Relaxed structures: Fm-3m Pt(111) on I-42d CdSnAs2(110)

15 cells of Pt(111) on 2 of CdSnAs2(110), with [1-32] along [1-11]; the film is strained by +2.8% and +0.4% in the plane and −1.9% along its normal. The learned potential PET-MAD placed the film on the substrate, for up to three pairs of terminations. DFT then relaxed up to 6 Å on each side of the interface, with the rest of the substrate held and the rest of the film rigid, and the same atoms of each slab alone.

The interface (As44Cd22Pt90Sn22), relaxed in r2SCAN+rVV10:
178
Lattice="7.3937 0 0 2.7411 14.0365 0 0 0 50.4" pbc="T T F"
As 2.459 6.305 7.491
As 7.526 13.323 7.491
As 7.243 2.714 7.761
As 4.917 9.732 7.761
Cd 2.219 3.846 8.347
Cd 7.287 10.865 8.347
Sn 6.97 0.182 8.351
Sn 4.644 7.2 8.351
Cd 1.462 6.981 9.88
Cd 6.529 13.999 9.88
Sn 6.2 3.55 10.01
As 6.321 6.177 10.042
Sn 3.874 10.568 10.01
As 3.995 13.195 10.042
As 3.746 2.615 10.082
As 8.813 9.633 10.082
Cd 7.38 0.013 12.228
As 7.421 2.658 12.18
Sn 2.511 3.5 12.209
As 2.559 6.132 12.182
Cd 5.054 7.031 12.228
As 5.094 9.677 12.18
Sn 7.579 10.518 12.209
As 7.626 13.15 12.182
As 3.737 2.616 14.34
As 8.805 9.634 14.34
Sn 3.697 0 14.359
Cd 6.231 3.509 14.359
As 6.294 6.157 14.379
Sn 1.371 7.018 14.359
Cd 3.904 10.527 14.359
As 3.968 13.175 14.379
Sn 0 0 16.523
As 7.434 2.616 16.543
Cd 2.534 3.509 16.523
As 2.597 6.157 16.504
Sn 5.067 7.018 16.523
As 5.108 9.634 16.543
Cd 7.601 10.527 16.523
As 7.664 13.175 16.504
Cd 3.697 0 18.687
As 3.76 2.648 18.707
Sn 6.231 3.509 18.687
As 6.271 6.125 18.668
Cd 1.371 7.018 18.687
As 8.828 9.666 18.707
Sn 3.904 10.527 18.687
As 3.945 13.143 18.668
As 7.457 2.648 20.832
As 5.131 9.666 20.832
Cd 0 0 20.852
Sn 2.534 3.509 20.852
As 2.574 6.125 20.871
Cd 5.067 7.018 20.852
Sn 7.601 10.527 20.852
As 7.642 13.143 20.871
Sn 3.697 0 23.016
As 3.737 2.616 22.996
Cd 6.231 3.509 23.016
As 6.294 6.157 23.035
Sn 1.371 7.018 23.016
As 8.805 9.634 22.996
Cd 3.904 10.527 23.016
As 3.968 13.175 23.035
Sn 7.341 0.097 25.099
Cd 2.475 3.557 25.114
Sn 5.088 7.111 25.143
As 5.201 9.708 25.148
As 7.399 2.694 25.206
As 2.619 6.199 25.186
Cd 7.696 10.534 25.22
As 7.652 13.177 25.176
As 3.867 13.204 27.198
Cd 3.606 0.086 27.277
As 3.789 2.711 27.273
As 6.312 6.2 27.265
Cd 1.433 7.103 27.388
As 9.048 9.729 27.382
Sn 4.169 10.565 27.407
Sn 6.296 3.551 27.455
Cd 2.849 13.6 29.529
Cd 5.353 6.795 29.568
Sn 3.056 2.955 29.732
Sn 8.93 10.559 29.834
As 5.358 9.697 29.874
As 6.635 2.471 30.002
As 2.167 6.353 29.962
As 6.216 13.075 29.951
Pt 6.686 11.126 31.309
Pt 4.884 2.817 31.63
Pt 2.773 4.695 31.635
Pt 3.757 10.235 31.565
Pt 7.961 6.45 31.704
Pt 3.378 7.49 31.68
Pt 9.258 12.275 31.737
Pt 4.54 13.023 31.686
Pt 4.439 0.082 31.815
Pt 7.061 0.91 31.829
Pt 2.234 1.754 31.825
Pt 7.608 3.727 31.759
Pt 5.981 8.277 31.803
Pt 5.43 5.499 31.868
Pt 8.575 9.109 31.88
Pt 4.969 11.446 33.926
Pt 3.358 3.115 33.963
Pt 5.986 3.969 34.05
Pt 1.214 4.907 34.018
Pt 3.851 5.876 34.039
Pt 4.364 8.668 33.993
Pt 7.016 9.645 33.992
Pt 2.324 10.568 33.952
Pt 7.596 12.377 33.955
Pt 2.909 13.345 34.012
Pt 2.796 0.246 34.055
Pt 5.425 1.199 34.063
Pt 0.7 2.118 34.079
Pt 6.524 6.802 34.059
Pt 1.76 7.698 34.059
Pt 3.834 1.514 36.242
Pt 1.752 3.371 36.244
Pt 4.379 4.311 36.238
Pt 7.556 8.071 36.246
Pt 2.819 9.014 36.224
Pt 5.46 9.939 36.227
Pt 8.114 10.859 36.222
Pt 3.369 11.786 36.218
Pt 6.029 12.708 36.226
Pt 8.662 13.652 36.236
Pt 1.184 0.542 36.257
Pt 6.492 2.442 36.275
Pt 7.032 5.25 36.257
Pt 2.274 6.186 36.262
Pt 4.91 7.137 36.256
Pt 6.98 0.878 38.442
Pt 2.234 1.814 38.442
Pt 4.881 2.75 38.442
Pt 7.528 3.686 38.442
Pt 2.782 4.622 38.442
Pt 5.429 5.557 38.442
Pt 8.076 6.493 38.442
Pt 3.33 7.429 38.442
Pt 5.977 8.364 38.442
Pt 8.625 9.3 38.442
Pt 3.878 10.236 38.442
Pt 6.526 11.172 38.442
Pt 9.173 12.108 38.442
Pt 4.426 13.043 38.442
Pt 7.074 13.979 38.442
Pt 2.741 0.259 40.645
Pt 5.388 1.195 40.645
Pt 0.642 2.131 40.645
Pt 3.289 3.067 40.645
Pt 5.937 4.002 40.645
Pt 1.19 4.938 40.645
Pt 3.838 5.874 40.645
Pt 6.485 6.81 40.645
Pt 1.739 7.745 40.645
Pt 4.386 8.681 40.645
Pt 7.033 9.617 40.645
Pt 2.287 10.553 40.645
Pt 4.934 11.488 40.645
Pt 7.581 12.424 40.645
Pt 2.835 13.36 40.645
Pt 1.151 0.577 42.889
Pt 3.798 1.512 42.889
Pt 6.446 2.448 42.889
Pt 1.699 3.384 42.889
Pt 4.346 4.32 42.889
Pt 6.994 5.255 42.889
Pt 2.247 6.191 42.889
Pt 4.895 7.127 42.889
Pt 7.542 8.063 42.889
Pt 2.796 8.998 42.889
Pt 5.443 9.934 42.889
Pt 8.09 10.87 42.889
Pt 3.344 11.806 42.889
Pt 5.991 12.742 42.889
Pt 8.638 13.677 42.889

The strained slab of Fm-3m Pt(111) alone (Pt90), relaxed in r2SCAN+rVV10:
90
Lattice="7.3937 0 0 2.7411 14.0365 0 0 0 25.6" pbc="T T F"
Pt 7.034 0.922 7.295
Pt 2.288 1.857 7.295
Pt 4.934 2.793 7.295
Pt 7.581 3.728 7.294
Pt 2.835 4.664 7.295
Pt 5.482 5.6 7.295
Pt 8.13 6.535 7.295
Pt 3.383 7.471 7.295
Pt 6.031 8.407 7.295
Pt 8.678 9.343 7.295
Pt 3.932 10.279 7.295
Pt 6.579 11.215 7.295
Pt 9.227 12.151 7.295
Pt 4.48 13.087 7.295
Pt 7.128 14.022 7.295
Pt 2.778 0.306 9.522
Pt 5.425 1.242 9.522
Pt 0.679 2.178 9.522
Pt 3.326 3.113 9.523
Pt 5.973 4.049 9.522
Pt 1.227 4.985 9.522
Pt 3.874 5.921 9.522
Pt 6.521 6.857 9.522
Pt 1.775 7.792 9.522
Pt 4.422 8.729 9.522
Pt 7.069 9.664 9.522
Pt 2.323 10.6 9.522
Pt 4.97 11.536 9.522
Pt 7.618 12.471 9.523
Pt 2.872 13.408 9.522
Pt 1.174 0.62 11.71
Pt 3.822 1.556 11.71
Pt 6.469 2.492 11.71
Pt 1.723 3.427 11.71
Pt 4.37 4.363 11.71
Pt 7.017 5.299 11.71
Pt 2.271 6.235 11.71
Pt 4.918 7.171 11.71
Pt 7.565 8.106 11.71
Pt 2.819 9.042 11.71
Pt 5.466 9.978 11.71
Pt 8.113 10.913 11.71
Pt 3.367 11.849 11.71
Pt 6.014 12.785 11.71
Pt 8.662 13.72 11.71
Pt 6.971 0.923 13.901
Pt 2.225 1.858 13.901
Pt 4.872 2.794 13.901
Pt 7.519 3.73 13.901
Pt 2.773 4.666 13.901
Pt 5.42 5.601 13.901
Pt 8.068 6.537 13.901
Pt 3.321 7.473 13.901
Pt 5.968 8.409 13.901
Pt 8.616 9.345 13.901
Pt 3.869 10.28 13.901
Pt 6.517 11.216 13.901
Pt 9.164 12.152 13.901
Pt 4.418 13.088 13.901
Pt 7.065 14.023 13.901
Pt 2.732 0.303 16.104
Pt 5.379 1.239 16.104
Pt 0.633 2.175 16.104
Pt 3.28 3.111 16.104
Pt 5.928 4.046 16.104
Pt 1.181 4.982 16.104
Pt 3.829 5.918 16.104
Pt 6.476 6.854 16.104
Pt 1.73 7.79 16.104
Pt 4.377 8.725 16.104
Pt 7.024 9.661 16.104
Pt 2.278 10.597 16.104
Pt 4.925 11.533 16.104
Pt 7.572 12.468 16.104
Pt 2.826 13.404 16.104
Pt 1.142 0.621 18.348
Pt 3.789 1.556 18.348
Pt 6.437 2.492 18.348
Pt 1.69 3.428 18.348
Pt 4.338 4.364 18.348
Pt 6.985 5.3 18.348
Pt 2.239 6.235 18.348
Pt 4.886 7.171 18.348
Pt 7.533 8.107 18.348
Pt 2.787 9.043 18.348
Pt 5.434 9.978 18.348
Pt 8.081 10.914 18.348
Pt 3.335 11.85 18.348
Pt 5.982 12.786 18.348
Pt 8.63 13.722 18.348
